Relaxed surfaces of Mo3N2 (Immm)

Miller indices refer to the conventional cell with roughly a = 2.9 Å, b = 8.9 Å, c = 4.2 Å. A slab's termination, or an adsorbate's site, needn't be the most stable one. Unless it was free, the lattice is the bulk crystal's, which may come from another functional.

A (130) slab (18 Mo and 12 N atoms), relaxed in r2SCAN+rVV10 with the first 10 atoms held:
30
Lattice="4.1764 0 0 -2.0882 6.3124 0 0 0 25.3857" pbc="T T F"
Mo 0 0.013 11.48
N 0 2.216 11.571
Mo 0 4.402 11.645
N 2.088 0.275 11.719
Mo 2.088 2.478 11.81
Mo 2.088 4.414 13.576
N 0 0.305 13.666
Mo 0 2.491 13.74
N 0 4.676 13.815
Mo 2.088 0.567 13.905
N 2.088 0.214 6.931
N 2.088 4.197 7.231
Mo 0 0.08 7.507
Mo 2.088 2.148 7.557
Mo 0 4.479 7.576
Mo 0 1.968 9.334
N 0 4.142 9.531
Mo 2.088 4.504 9.513
Mo 2.088 0.11 9.587
N 2.088 2.26 9.585
Mo 0 0.47 15.798
N 2.088 4.632 15.801
Mo 2.088 2.388 15.873
N 0 2.751 15.855
Mo 0 4.925 16.051
Mo 0 2.413 17.81
Mo 2.088 4.744 17.829
Mo 2.088 0.5 17.878
N 2.088 2.696 18.155
N 0 0.366 18.455

A (010) slab (12 Mo and 8 N atoms), relaxed in r2SCAN+rVV10:
20
Lattice="2.8357 0 0 0 4.1764 0 0 0 31.9021" pbc="T T F"
N 0 0 7.459
Mo 0 2.088 7.671
Mo 1.418 0 8.991
Mo 0 2.088 10.239
N 0 0 10.665
N 1.418 2.088 11.972
Mo 1.418 0 12.304
Mo 0 2.088 13.613
Mo 1.418 0 14.93
N 1.418 2.088 15.284
N 0 0 16.618
Mo 0 2.088 16.972
Mo 1.418 0 18.289
Mo 0 2.088 19.598
N 0 0 19.93
N 1.418 2.088 21.237
Mo 1.418 0 21.663
Mo 0 2.088 22.911
Mo 1.418 0 24.231
N 1.418 2.088 24.443

A (150) slab (21 Mo and 14 N atoms), relaxed in r2SCAN+rVV10 with the first 13 atoms held:
35
Lattice="4.1764 0 0 -2.0882 8.486 0 0 0 25.1545" pbc="T T F"
Mo 0 0.464 10.703
Mo 2.088 2.369 11.019
Mo 0 4.274 11.334
N 2.088 4.468 11.63
N 0 6.386 11.966
Mo 2.088 6.581 12.262
Mo 2.088 0 12.577
Mo 0 1.905 12.893
N 2.088 2.1 13.189
N 0 4.017 13.524
Mo 2.088 4.212 13.821
Mo 0 6.117 14.136
Mo 2.088 8.022 14.451
N 2.088 5.44 7.35
Mo 0 5.41 7.586
Mo 2.088 7.371 8.169
N 0 0.962 8.312
Mo 2.088 0.829 8.639
N 2.088 2.885 8.856
Mo 0 3.016 9.019
Mo 2.088 4.862 9.418
Mo 0 6.634 9.789
N 2.088 6.91 10.126
N 2.088 0.188 10.495
N 0 8.298 14.659
N 0 1.576 15.028
Mo 2.088 1.851 15.366
Mo 0 3.623 15.737
Mo 2.088 5.47 16.135
N 0 5.601 16.298
Mo 0 7.657 16.516
N 2.088 7.524 16.843
Mo 0 1.115 16.985
Mo 2.088 3.076 17.569
N 0 3.046 17.804
